Relaxed structures from a DFT study of W on Zr's site in free-standing monolayer 1T-ZrSe2

They can include metastable forms and reference structures, such as a clean host or a free molecule. Learned potentials proposed many of the starting structures, and made any amorphous part.

A slab (Se72WZr35, charge +2), relaxed in r2SCAN+rVV10:
108
Lattice="22.7573 0 0 -11.3786 19.7084 0 0 0 19" pbc="T T F"
Se 1.839 1.062 7.846
Se 5.633 1.095 7.939
Se 9.472 1.112 7.925
Se -1.926 7.633 7.911
Se 1.902 7.644 7.903
Se 5.694 7.645 7.929
Se -3.821 10.93 7.897
Se -0.008 10.938 7.872
Se 3.811 10.947 7.9
Se 7.596 10.952 7.949
Se 15.149 10.954 7.945
Se -5.727 14.221 7.891
Se -1.907 14.233 7.865
Se 1.906 14.239 7.885
Se 5.713 14.257 7.942
Se -7.614 17.547 7.935
Se -3.8 17.538 7.887
Se 0.011 17.537 7.897
Se 3.828 17.531 7.943
Se 13.289 1.103 7.952
Se 17.143 1.061 8.032
Se 0.009 4.335 7.969
Se 3.751 4.328 7.958
Se 18.996 4.33 7.982
Se 7.575 4.374 7.96
Se 11.385 4.381 7.966
Se 15.195 4.367 7.986
Se 17.063 7.646 7.955
Se 9.485 7.67 7.964
Se 13.277 7.668 7.974
Se 11.376 10.973 7.979
Se 9.482 14.306 8.022
Se 13.239 14.28 7.95
Se 11.329 17.631 8.042
Se 20.958 1.01 8.083
Se 7.646 17.552 8.055
W 0.211 0.067 9.222
Zr -0.023 6.611 9.442
Zr -1.904 9.867 9.444
Zr 1.89 9.862 9.436
Zr -3.782 13.128 9.432
Zr 0.007 13.141 9.425
Zr -5.659 16.386 9.413
Zr -1.888 16.414 9.429
Zr 7.647 0.011 9.469
Zr 11.407 0.001 9.499
Zr 15.184 0.012 9.519
Zr 5.692 3.291 9.535
Zr 9.487 3.297 9.527
Zr 13.276 3.29 9.537
Zr 3.829 6.612 9.476
Zr 7.599 6.566 9.526
Zr 11.388 6.572 9.528
Zr 15.167 6.56 9.542
Zr 18.938 6.571 9.528
Zr 9.484 9.847 9.536
Zr 17.058 9.843 9.511
Zr 5.698 9.874 9.499
Zr 13.263 9.856 9.542
Zr 3.786 13.131 9.462
Zr 7.593 13.135 9.508
Zr 15.167 13.106 9.505
Zr -9.442 16.381 9.531
Zr 1.887 16.424 9.46
Zr 5.656 16.408 9.522
Zr -1.904 3.324 9.584
Zr 17.069 3.262 9.561
Zr 1.901 3.409 9.609
Zr 11.351 13.145 9.551
Zr -7.464 19.659 9.568
Zr 9.416 16.439 9.731
Zr 7.588 19.649 9.732
Se 0.037 1.964 10.971
Se -0.003 8.767 11.016
Se 3.762 8.753 11.04
Se -1.899 12.049 11.004
Se 1.878 12.043 11.011
Se -5.68 12.07 11.044
Se -3.796 15.327 11.001
Se -0.013 15.317 11.008
Se -1.92 18.589 11.034
Se -9.647 18.747 10.968
Se 3.772 2.161 11.07
Se 7.58 2.164 11.069
Se 11.374 2.171 11.079
Se 15.171 2.175 11.108
Se -1.862 5.486 11.091
Se 1.865 5.496 11.099
Se 5.668 5.48 11.074
Se 9.474 5.47 11.093
Se 13.272 5.473 11.104
Se 17.079 5.479 11.104
Se -3.776 8.771 11.054
Se 7.569 8.765 11.079
Se 11.374 8.762 11.102
Se 15.181 8.77 11.09
Se 5.661 12.038 11.058
Se 9.471 12.054 11.102
Se 13.286 12.063 11.091
Se 3.769 15.315 11.053
Se -7.568 15.367 11.061
Se 11.438 15.354 11.126
Se -5.692 18.573 11.074
Se 1.877 18.591 11.058
Se 9.614 18.673 11.098
Se 19 2.218 11.154
Se 7.534 15.296 11.153
Se 5.644 18.582 11.153

A slab (Se72WZr35, net moment 2 μB), relaxed in r2SCAN+rVV10:
108
Lattice="22.7573 0 0 -11.3786 19.7084 0 0 0 19" pbc="T T F"
Se 1.807 1.045 7.899
Se 5.667 1.088 7.913
Se 9.479 1.093 7.935
Se 13.289 1.092 7.948
Se -0.021 4.362 7.914
Se 3.773 4.363 7.915
Se 7.577 4.375 7.93
Se 11.381 4.38 7.943
Se 15.183 4.376 7.949
Se 18.981 4.354 7.938
Se -1.899 7.654 7.933
Se 1.891 7.658 7.926
Se 5.685 7.663 7.935
Se 9.483 7.667 7.943
Se 17.07 7.657 7.942
Se -3.798 10.946 7.932
Se 0.004 10.948 7.93
Se 3.796 10.954 7.937
Se 7.589 10.963 7.947
Se 11.381 10.961 7.949
Se 15.164 10.956 7.942
Se -5.7 14.237 7.932
Se -1.896 14.239 7.929
Se 1.906 14.24 7.939
Se 5.704 14.254 7.95
Se 13.26 14.264 7.939
Se -7.613 17.506 7.912
Se -3.801 17.518 7.925
Se 0.006 17.519 7.936
Se 20.959 1.036 7.966
Se 17.108 1.082 7.965
Se 13.277 7.666 7.952
Se 9.491 14.275 7.965
Se 3.816 17.522 7.95
Se 7.628 17.544 7.966
Se 11.377 17.632 7.963
Zr -7.662 19.706 9.444
Zr 7.556 0.002 9.489
Zr 11.378 0 9.501
Zr 15.2 -0.001 9.514
Zr 1.856 3.221 9.453
Zr -1.892 3.275 9.499
Zr 5.664 3.27 9.476
Zr 9.471 3.278 9.495
Zr 13.274 3.277 9.504
Zr 17.073 3.269 9.51
Zr 3.78 6.544 9.488
Zr -3.79 6.566 9.502
Zr 0.011 6.556 9.491
Zr 7.573 6.564 9.496
Zr 11.374 6.566 9.51
Zr 15.17 6.564 9.516
Zr -5.688 9.853 9.501
Zr -1.89 9.852 9.487
Zr 1.904 9.851 9.499
Zr 5.689 9.855 9.501
Zr 9.474 9.857 9.503
Zr 13.268 9.858 9.517
Zr -7.586 13.139 9.501
Zr -3.792 13.146 9.486
Zr 0.005 13.142 9.492
Zr 3.805 13.145 9.507
Zr 7.599 13.166 9.513
Zr 11.365 13.152 9.511
Zr -9.484 16.427 9.502
Zr -5.693 16.441 9.49
Zr -1.894 16.432 9.498
Zr 1.908 16.432 9.507
Zr 5.715 16.438 9.526
W -11.374 19.703 9.501
Zr 19.039 0.004 9.552
Zr 9.523 16.49 9.551
Se 0.001 2.075 11.036
Se 3.751 2.163 11.035
Se 1.888 5.434 11.037
Se -5.731 18.627 11.035
Se -9.578 18.674 11.038
Se 7.562 2.187 11.052
Se 11.373 2.19 11.066
Se 15.18 2.192 11.076
Se 18.991 2.201 11.088
Se -1.882 5.446 11.062
Se 5.675 5.456 11.052
Se 9.472 5.469 11.063
Se 13.274 5.471 11.073
Se 17.079 5.471 11.07
Se -0.002 8.747 11.053
Se 3.789 8.746 11.055
Se -3.787 8.753 11.06
Se 7.583 8.755 11.066
Se 11.374 8.761 11.073
Se 15.177 8.762 11.071
Se -1.898 12.043 11.051
Se 1.896 12.043 11.06
Se 5.694 12.046 11.067
Se -5.692 12.054 11.06
Se 9.487 12.052 11.076
Se 13.278 12.055 11.07
Se -3.805 15.334 11.053
Se -0.002 15.33 11.06
Se 3.802 15.334 11.072
Se 7.605 15.345 11.086
Se 11.401 15.346 11.088
Se -7.604 15.357 11.064
Se -1.91 18.617 11.055
Se 1.9 18.616 11.067
Se 5.713 18.622 11.088
Se 9.573 18.664 11.101

A slab (Se72WZr35, charge +1, net moment 1 μB), relaxed in r2SCAN+rVV10:
108
Lattice="22.7573 0 0 -11.3786 19.7084 0 0 0 19" pbc="T T F"
Se 5.654 1.097 7.941
Se 9.471 1.102 7.944
Se 13.284 1.102 7.943
Se 17.102 1.095 7.94
Se 0.004 4.342 7.932
Se 3.773 4.349 7.948
Se 18.983 4.351 7.942
Se -1.899 7.646 7.925
Se 1.899 7.645 7.926
Se 5.69 7.653 7.947
Se 17.067 7.654 7.945
Se -3.803 10.943 7.921
Se 0 10.941 7.91
Se 3.803 10.943 7.922
Se 7.597 10.954 7.947
Se 15.159 10.955 7.946
Se -5.708 14.239 7.923
Se -1.903 14.237 7.909
Se 1.902 14.237 7.909
Se 5.707 14.24 7.924
Se 9.5 14.265 7.948
Se 13.255 14.265 7.945
Se -7.619 17.535 7.928
Se -3.807 17.532 7.922
Se 0 17.53 7.92
Se 3.807 17.53 7.922
Se 7.621 17.533 7.929
Se 1.78 1.031 7.976
Se 20.978 1.029 7.978
Se 7.575 4.374 7.962
Se 11.378 4.381 7.962
Se 15.182 4.374 7.959
Se 9.482 7.664 7.964
Se 13.274 7.664 7.963
Se 11.378 10.962 7.963
Se 11.378 17.65 7.977
Zr 3.792 0.001 9.498
Zr 7.587 0.001 9.502
Zr 11.38 0.001 9.499
Zr 15.174 0.001 9.499
Zr 18.971 0.002 9.499
Zr -1.894 3.279 9.505
Zr 1.888 3.279 9.516
Zr 5.683 3.284 9.526
Zr 9.48 3.286 9.524
Zr 13.274 3.285 9.523
Zr 17.069 3.285 9.521
Zr -3.792 6.567 9.501
Zr -0.001 6.567 9.482
Zr 3.792 6.566 9.502
Zr 7.585 6.568 9.526
Zr 11.379 6.569 9.532
Zr 15.171 6.569 9.523
Zr -5.689 9.852 9.501
Zr -1.896 9.854 9.477
Zr 1.896 9.853 9.477
Zr 5.688 9.853 9.503
Zr 9.482 9.853 9.526
Zr 13.273 9.855 9.527
Zr -7.585 13.137 9.502
Zr -3.792 13.139 9.474
Zr 0.001 13.138 9.466
Zr 3.793 13.139 9.475
Zr 7.586 13.139 9.501
Zr 11.375 13.141 9.529
Zr -9.48 16.42 9.506
Zr -5.689 16.426 9.476
Zr -1.896 16.423 9.474
Zr 1.896 16.423 9.475
Zr 5.69 16.427 9.478
Zr 9.479 16.429 9.514
W -11.368 19.693 9.504
Se -0.003 2.059 11.034
Se -0.001 8.75 11.043
Se -1.896 12.046 11.037
Se 1.895 12.046 11.037
Se -3.803 15.335 11.039
Se -0.001 15.328 11.036
Se 3.802 15.335 11.04
Se -9.594 18.679 11.034
Se 9.592 18.68 11.035
Se 3.765 2.167 11.08
Se 7.573 2.178 11.079
Se 11.38 2.179 11.078
Se 15.185 2.178 11.076
Se 18.994 2.171 11.076
Se -1.882 5.447 11.062
Se 1.88 5.449 11.066
Se 5.672 5.47 11.081
Se 9.476 5.471 11.091
Se 13.281 5.471 11.089
Se 17.084 5.468 11.077
Se -3.783 8.756 11.056
Se 3.781 8.755 11.058
Se 7.576 8.765 11.081
Se 11.378 8.765 11.091
Se 15.182 8.764 11.079
Se -5.688 12.057 11.056
Se 5.687 12.057 11.057
Se 9.477 12.061 11.081
Se 13.28 12.06 11.08
Se -7.6 15.358 11.062
Se 7.599 15.357 11.065
Se 11.381 15.364 11.081
Se -5.724 18.612 11.059
Se -1.907 18.606 11.055
Se 1.905 18.606 11.054
Se 5.721 18.614 11.059

A slab (Se72WZr35, charge +1, net moment 1 μB), relaxed in HSE06:
108
Lattice="22.7534 0 0 -11.3767 19.705 0 0 0 19" pbc="T T F"
Se 5.65 1.103 7.943
Se 9.467 1.108 7.938
Se 13.282 1.103 7.932
Se 17.101 1.092 7.929
Se 0.011 4.346 7.941
Se 15.177 4.375 7.946
Se 18.983 4.35 7.932
Se -1.892 7.645 7.924
Se 1.904 7.647 7.945
Se 17.063 7.653 7.933
Se -3.799 10.939 7.912
Se 0.007 10.938 7.918
Se 3.804 10.94 7.945
Se 15.15 10.954 7.943
Se -5.71 14.235 7.913
Se -1.898 14.233 7.9
Se 1.907 14.231 7.916
Se 5.707 14.232 7.944
Se -7.624 17.533 7.928
Se -3.807 17.531 7.91
Se 0.004 17.527 7.91
Se 3.811 17.522 7.922
Se 7.622 17.52 7.941
Se 1.776 1.035 7.986
Se 20.98 1.026 7.98
Se 3.772 4.353 7.967
Se 7.57 4.379 7.977
Se 11.371 4.386 7.964
Se 5.689 7.653 7.971
Se 9.476 7.667 7.984
Se 13.264 7.667 7.966
Se 7.594 10.952 7.97
Se 11.371 10.962 7.981
Se 9.497 14.261 7.97
Se 13.246 14.263 7.954
Se 11.371 17.645 7.991
Zr 3.795 0.001 9.495
Zr 7.588 0.002 9.491
Zr 11.379 0.002 9.484
Zr 15.172 0.002 9.487
Zr 18.968 0.002 9.489
Zr -1.891 3.277 9.498
Zr 1.887 3.284 9.532
Zr 5.682 3.285 9.538
Zr 9.479 3.286 9.526
Zr 13.273 3.285 9.509
Zr 17.068 3.284 9.503
Zr -3.791 6.564 9.486
Zr -0.002 6.568 9.49
Zr 3.792 6.567 9.522
Zr 7.584 6.567 9.546
Zr 11.377 6.568 9.539
Zr 15.168 6.568 9.51
Zr -5.687 9.848 9.486
Zr -1.896 9.852 9.473
Zr 1.895 9.853 9.495
Zr 5.686 9.851 9.524
Zr 9.481 9.851 9.547
Zr 13.271 9.853 9.531
Zr -7.581 13.131 9.496
Zr -3.791 13.137 9.459
Zr 0 13.136 9.466
Zr 3.791 13.138 9.493
Zr 7.582 13.133 9.521
Zr 11.374 13.138 9.548
Zr -9.474 16.412 9.514
Zr -5.686 16.423 9.461
Zr -1.895 16.421 9.458
Zr 1.895 16.421 9.47
Zr 5.686 16.424 9.488
Zr 9.471 16.419 9.536
W -11.36 19.679 9.509
Se -0.009 2.057 11.034
Se -0.008 8.75 11.048
Se -3.786 8.752 11.042
Se -1.9 12.046 11.027
Se 1.887 12.048 11.047
Se -5.683 12.054 11.041
Se -3.8 15.332 11.02
Se -0.005 15.33 11.025
Se 3.795 15.338 11.045
Se -5.719 18.606 11.046
Se -1.905 18.602 11.037
Se 1.904 18.608 11.039
Se -9.59 18.677 11.036
Se 9.588 18.682 11.036
Se 3.764 2.161 11.082
Se 7.576 2.171 11.076
Se 11.382 2.176 11.066
Se 15.184 2.179 11.058
Se 18.986 2.171 11.059
Se -1.889 5.447 11.053
Se 1.875 5.449 11.079
Se 5.671 5.465 11.096
Se 9.479 5.465 11.099
Se 13.285 5.467 11.08
Se 17.081 5.466 11.058
Se 3.779 8.755 11.075
Se 7.575 8.763 11.099
Se 11.382 8.762 11.1
Se 15.185 8.759 11.068
Se 5.684 12.057 11.074
Se 9.476 12.06 11.098
Se 13.286 12.058 11.083
Se -7.591 15.356 11.056
Se 7.593 15.357 11.08
Se 11.384 15.363 11.091
Se 5.717 18.617 11.051

A slab (Se72WZr35, net moment 2 μB), relaxed in HSE06:
108
Lattice="22.7534 0 0 -11.3767 19.705 0 0 0 19" pbc="T T F"
Se 1.815 1.046 7.901
Se 5.669 1.089 7.922
Se 9.477 1.096 7.944
Se -0.021 4.362 7.919
Se 3.777 4.364 7.921
Se 7.579 4.375 7.942
Se 18.976 4.354 7.945
Se -1.9 7.651 7.936
Se 1.891 7.654 7.927
Se 5.687 7.659 7.94
Se -3.8 10.943 7.934
Se 0.002 10.944 7.925
Se 3.797 10.95 7.932
Se 7.59 10.957 7.949
Se -5.701 14.235 7.936
Se -1.898 14.238 7.926
Se 1.905 14.238 7.932
Se 5.703 14.252 7.945
Se 13.258 14.26 7.944
Se -7.61 17.505 7.919
Se -3.802 17.518 7.929
Se 0.004 17.52 7.936
Se 3.816 17.522 7.948
Se 20.951 1.04 7.97
Se 13.285 1.095 7.954
Se 17.104 1.083 7.969
Se 11.378 4.38 7.957
Se 15.176 4.377 7.96
Se 9.483 7.663 7.955
Se 13.274 7.664 7.965
Se 17.064 7.655 7.951
Se 11.379 10.956 7.957
Se 15.16 10.953 7.95
Se 9.491 14.271 7.967
Se 7.628 17.54 7.968
Se 11.374 17.625 7.966
Zr 3.716 0 9.449
Zr 7.556 0.003 9.494
Zr 11.376 0.001 9.504
Zr 15.197 0 9.513
Zr 1.856 3.22 9.453
Zr -1.89 3.274 9.504
Zr 5.663 3.271 9.482
Zr 9.47 3.278 9.507
Zr 13.271 3.277 9.514
Zr 17.069 3.27 9.513
Zr 3.779 6.543 9.489
Zr -3.79 6.564 9.504
Zr 0.011 6.556 9.493
Zr 7.573 6.563 9.504
Zr 11.372 6.566 9.523
Zr 15.167 6.563 9.525
Zr 1.903 9.849 9.491
Zr -5.687 9.851 9.505
Zr -1.89 9.851 9.484
Zr 5.688 9.853 9.499
Zr 9.473 9.854 9.509
Zr 13.266 9.856 9.525
Zr -7.584 13.137 9.504
Zr -3.791 13.144 9.483
Zr 0.005 13.14 9.482
Zr 3.803 13.142 9.496
Zr 11.362 13.149 9.513
Zr 7.598 13.162 9.506
Zr -9.481 16.421 9.505
Zr -5.691 16.439 9.491
Zr -1.894 16.429 9.494
Zr 1.906 16.429 9.499
Zr 5.711 16.435 9.521
W -11.372 19.693 9.496
Zr 19.035 0.003 9.551
Zr 9.516 16.488 9.554
Se 0.003 2.079 11.031
Se 3.75 2.164 11.034
Se 1.888 5.434 11.035
Se 0 8.75 11.047
Se 3.787 8.747 11.049
Se -1.896 12.043 11.042
Se 1.895 12.042 11.047
Se -3.801 15.33 11.048
Se -0.001 15.325 11.049
Se -5.728 18.623 11.035
Se -9.575 18.67 11.035
Se 7.56 2.186 11.057
Se 11.371 2.186 11.071
Se 15.179 2.188 11.078
Se 18.987 2.198 11.085
Se -1.881 5.448 11.062
Se 5.672 5.457 11.055
Se 9.469 5.468 11.072
Se 13.272 5.47 11.081
Se 17.077 5.47 11.073
Se -3.784 8.754 11.059
Se 7.578 8.757 11.067
Se 11.371 8.762 11.08
Se 15.176 8.763 11.076
Se 5.69 12.046 11.057
Se -5.689 12.055 11.058
Se 9.482 12.052 11.074
Se 13.275 12.055 11.071
Se 3.799 15.329 11.061
Se 7.599 15.34 11.08
Se 11.398 15.343 11.085
Se -7.601 15.355 11.063
Se -1.908 18.611 11.053
Se 1.9 18.609 11.062
Se 5.709 18.616 11.082
Se 9.564 18.657 11.099

A slab (Se72WZr35, charge -1, net moment 3 μB), relaxed in r2SCAN+rVV10:
108
Lattice="22.7573 0 0 -11.3786 19.7084 0 0 0 19" pbc="T T F"
Se 1.819 1.045 7.904
Se 20.941 1.044 7.901
Se 5.659 1.075 7.928
Se 9.474 1.081 7.93
Se 13.282 1.081 7.929
Se 17.097 1.074 7.922
Se 0.002 4.359 7.917
Se 3.765 4.365 7.924
Se 7.575 4.377 7.914
Se 11.378 4.378 7.915
Se 15.181 4.376 7.909
Se 18.994 4.365 7.917
Se -1.883 7.664 7.946
Se 1.886 7.664 7.949
Se 5.677 7.67 7.939
Se 9.477 7.673 7.927
Se 13.278 7.673 7.924
Se 17.08 7.67 7.933
Se 11.378 10.965 7.938
Se 15.176 10.965 7.949
Se -7.606 17.523 7.94
Se 7.607 17.521 7.935
Se 11.38 17.599 7.915
Se -3.785 10.957 7.962
Se 0.001 10.951 7.974
Se 3.787 10.956 7.967
Se 7.581 10.963 7.952
Se -5.691 14.245 7.966
Se -1.897 14.231 7.977
Se 1.898 14.231 7.978
Se 5.69 14.244 7.967
Se 9.484 14.262 7.951
Se 13.273 14.265 7.952
Se -3.806 17.505 7.956
Se 0 17.504 7.957
Se 3.806 17.505 7.955
Zr 3.689 -0.001 9.495
Zr 7.545 0 9.498
Zr 11.378 0 9.498
Zr 15.212 0.001 9.495
Zr 19.066 0.001 9.488
Zr -1.846 3.195 9.48
Zr 1.844 3.195 9.485
Zr 5.656 3.266 9.462
Zr 9.471 3.277 9.473
Zr 13.284 3.277 9.471
Zr 17.097 3.269 9.454
Zr -3.773 6.535 9.489
Zr 0 6.532 9.518
Zr 3.773 6.535 9.497
Zr 7.573 6.564 9.481
Zr 11.378 6.57 9.478
Zr 15.183 6.566 9.476
Zr -1.899 9.841 9.53
Zr 1.898 9.841 9.533
Zr -5.69 9.855 9.509
Zr 5.69 9.854 9.516
Zr 9.48 9.867 9.497
Zr 13.277 9.868 9.494
Zr -3.805 13.144 9.539
Zr 0.001 13.138 9.544
Zr 3.806 13.143 9.542
Zr -7.605 13.176 9.521
Zr 7.608 13.174 9.52
Zr 11.379 13.176 9.494
Zr -5.721 16.443 9.538
Zr -1.908 16.431 9.533
Zr 1.906 16.431 9.532
Zr 5.718 16.441 9.536
Zr 9.53 16.514 9.509
Zr 13.221 16.512 9.511
W -11.376 19.702 9.492
Se 7.571 2.199 11.044
Se 11.38 2.201 11.044
Se 15.188 2.201 11.04
Se 18.987 2.181 11.049
Se 5.687 5.455 11.047
Se 9.481 5.47 11.04
Se 13.278 5.47 11.037
Se 17.071 5.455 11.04
Se -0.002 2.103 11.069
Se 3.77 2.181 11.056
Se -1.896 5.435 11.051
Se 1.893 5.436 11.056
Se -3.799 8.738 11.069
Se -0.001 8.736 11.084
Se 3.798 8.739 11.074
Se 7.593 8.748 11.062
Se 15.166 8.748 11.057
Se 11.38 8.755 11.052
Se -5.703 12.041 11.082
Se -1.902 12.036 11.097
Se 1.901 12.037 11.099
Se 5.704 12.043 11.085
Se 9.495 12.05 11.071
Se 13.262 12.049 11.07
Se -3.805 15.338 11.095
Se 0 15.337 11.095
Se 3.806 15.34 11.095
Se -7.615 15.35 11.081
Se 7.616 15.352 11.079
Se 11.378 15.357 11.081
Se -5.721 18.636 11.067
Se -1.905 18.631 11.068
Se 1.906 18.632 11.067
Se 5.722 18.637 11.063
Se -9.56 18.665 11.088
Se 9.558 18.665 11.083

A slab (Se72WZr35, charge -1, net moment 1 μB), relaxed in r2SCAN+rVV10:
108
Lattice="22.7573 0 0 -11.3786 19.7084 0 0 0 19" pbc="T T F"
Se 1.81 1.044 7.922
Se 20.948 1.044 7.922
Se 5.658 1.082 7.937
Se 9.473 1.089 7.94
Se 13.284 1.088 7.939
Se 17.1 1.082 7.935
Se 0 4.351 7.927
Se 3.766 4.358 7.936
Se 7.574 4.373 7.933
Se 11.378 4.377 7.936
Se 15.183 4.373 7.931
Se 18.992 4.358 7.935
Se -1.886 7.652 7.943
Se 1.887 7.652 7.944
Se 5.68 7.66 7.94
Se 9.48 7.666 7.936
Se 13.277 7.666 7.935
Se 17.078 7.66 7.938
Se 0.001 10.945 7.947
Se -3.79 10.951 7.942
Se 3.79 10.951 7.944
Se 7.585 10.96 7.94
Se 11.378 10.963 7.932
Se 15.172 10.96 7.939
Se -5.695 14.249 7.944
Se -1.9 14.236 7.948
Se 1.901 14.236 7.948
Se 5.695 14.248 7.945
Se 9.487 14.268 7.937
Se 13.27 14.268 7.936
Se -7.61 17.533 7.929
Se -3.808 17.516 7.945
Se 0 17.515 7.943
Se 3.809 17.516 7.944
Se 7.611 17.532 7.928
Se 11.379 17.619 7.922
W 0 0 9.5
Zr 3.698 0 9.502
Zr 7.546 0 9.502
Zr 11.379 0 9.502
Zr 15.212 0 9.5
Zr 19.06 0 9.499
Zr -1.849 3.202 9.5
Zr 1.848 3.201 9.499
Zr 5.657 3.266 9.484
Zr 9.472 3.277 9.493
Zr 13.285 3.277 9.492
Zr 17.1 3.266 9.481
Zr -3.772 6.535 9.499
Zr 0 6.532 9.518
Zr 3.772 6.534 9.501
Zr 7.573 6.565 9.493
Zr 11.379 6.57 9.497
Zr 15.184 6.565 9.491
Zr -1.899 9.841 9.511
Zr 1.899 9.841 9.512
Zr -5.689 9.854 9.5
Zr 5.689 9.854 9.503
Zr 9.48 9.867 9.493
Zr 13.277 9.867 9.492
Zr -3.805 13.143 9.512
Zr 0 13.139 9.507
Zr 3.806 13.143 9.512
Zr -7.606 13.174 9.501
Zr 7.606 13.174 9.502
Zr 11.379 13.176 9.484
Zr -5.721 16.442 9.52
Zr -1.906 16.432 9.512
Zr 1.907 16.432 9.512
Zr 5.722 16.442 9.519
Zr -9.53 16.507 9.501
Zr 9.531 16.507 9.501
Se 0 2.089 11.078
Se 3.767 2.176 11.073
Se 7.57 2.192 11.059
Se 11.379 2.193 11.06
Se 15.188 2.192 11.058
Se 18.989 2.175 11.072
Se -1.892 5.44 11.065
Se 1.891 5.44 11.065
Se 5.683 5.459 11.059
Se 9.478 5.472 11.057
Se 13.28 5.472 11.056
Se 17.074 5.459 11.057
Se -3.794 8.748 11.062
Se 0 8.745 11.07
Se 3.794 8.748 11.064
Se 7.589 8.757 11.061
Se 11.379 8.764 11.057
Se 15.169 8.757 11.059
Se -5.699 12.048 11.063
Se -1.899 12.042 11.068
Se 1.899 12.043 11.069
Se 5.7 12.049 11.064
Se 9.493 12.057 11.06
Se 13.265 12.056 11.059
Se -3.805 15.335 11.071
Se 0 15.331 11.068
Se 3.805 15.336 11.071
Se -7.613 15.35 11.066
Se 7.613 15.351 11.066
Se 11.379 15.358 11.073
Se -5.722 18.626 11.067
Se -1.905 18.62 11.064
Se 1.906 18.62 11.063
Se 5.722 18.627 11.065
Se -9.57 18.664 11.078
Se 9.569 18.665 11.078

A slab (Se72WZr35, charge -1, net moment 3 μB), relaxed in HSE06:
108
Lattice="22.7534 0 0 -11.3767 19.705 0 0 0 19" pbc="T T F"
Se 1.829 1.051 7.911
Se 5.659 1.077 7.936
Se 9.472 1.084 7.936
Se 13.28 1.085 7.935
Se 17.094 1.078 7.933
Se 20.927 1.052 7.91
Se 0.001 4.35 7.926
Se 3.765 4.359 7.928
Se 7.575 4.372 7.919
Se 11.376 4.375 7.923
Se 15.178 4.373 7.92
Se 18.989 4.359 7.929
Se -1.885 7.652 7.932
Se 1.884 7.652 7.931
Se 5.678 7.661 7.926
Se 9.479 7.666 7.921
Se 13.275 7.666 7.923
Se 17.075 7.661 7.928
Se 0 10.946 7.937
Se -3.789 10.952 7.935
Se 3.789 10.952 7.932
Se 7.583 10.96 7.931
Se 11.377 10.961 7.923
Se 15.171 10.961 7.933
Se -5.694 14.249 7.945
Se -1.901 14.235 7.944
Se 1.9 14.235 7.943
Se 5.693 14.248 7.942
Se 9.484 14.264 7.937
Se 13.27 14.266 7.938
Se -7.607 17.528 7.938
Se -3.808 17.51 7.947
Se 0 17.51 7.942
Se 3.808 17.51 7.944
Se 7.608 17.527 7.935
Se 11.377 17.592 7.912
Zr 3.683 -0.001 9.501
Zr 7.542 0 9.498
Zr 11.376 0 9.495
Zr 15.211 0 9.495
Zr 19.068 0.001 9.496
Zr -1.843 3.19 9.492
Zr 1.841 3.19 9.493
Zr 5.656 3.266 9.467
Zr 9.47 3.276 9.478
Zr 13.281 3.276 9.479
Zr 17.094 3.268 9.466
Zr -3.771 6.533 9.486
Zr 0 6.533 9.509
Zr 3.771 6.532 9.484
Zr 7.572 6.564 9.474
Zr 11.377 6.569 9.479
Zr 15.181 6.566 9.476
Zr -1.899 9.84 9.497
Zr 1.898 9.84 9.495
Zr -5.689 9.853 9.488
Zr 5.689 9.853 9.486
Zr 9.478 9.865 9.478
Zr 13.275 9.867 9.479
Zr -3.804 13.141 9.505
Zr 0.001 13.136 9.498
Zr 3.805 13.14 9.502
Zr -7.605 13.175 9.497
Zr 7.607 13.174 9.494
Zr 11.377 13.173 9.473
Zr -5.72 16.439 9.525
Zr -1.907 16.428 9.509
Zr 1.905 16.428 9.507
Zr 5.717 16.437 9.521
Zr -9.537 16.516 9.502
Zr 9.533 16.517 9.501
W -11.375 19.7 9.499
Se 7.569 2.197 11.045
Se 11.376 2.196 11.046
Se 15.184 2.196 11.044
Se -1.894 5.444 11.048
Se 1.894 5.445 11.047
Se 5.684 5.461 11.039
Se 9.476 5.473 11.037
Se 13.276 5.473 11.037
Se 17.069 5.46 11.04
Se -3.794 8.747 11.045
Se 3.794 8.747 11.043
Se 7.587 8.755 11.041
Se 11.376 8.761 11.039
Se 15.166 8.755 11.043
Se 5.698 12.042 11.049
Se 9.491 12.05 11.046
Se 13.261 12.05 11.047
Se 0 2.111 11.08
Se 3.771 2.18 11.059
Se 18.983 2.179 11.056
Se 0 8.747 11.054
Se -5.698 12.042 11.052
Se -1.898 12.038 11.055
Se 1.898 12.038 11.054
Se -7.611 15.342 11.061
Se -3.8 15.329 11.067
Se 0.001 15.326 11.06
Se 3.802 15.329 11.064
Se 7.61 15.342 11.058
Se 11.376 15.35 11.064
Se -5.716 18.625 11.061
Se -1.903 18.618 11.056
Se 1.904 18.618 11.054
Se 5.716 18.625 11.057
Se -9.549 18.65 11.09
Se 9.548 18.651 11.086
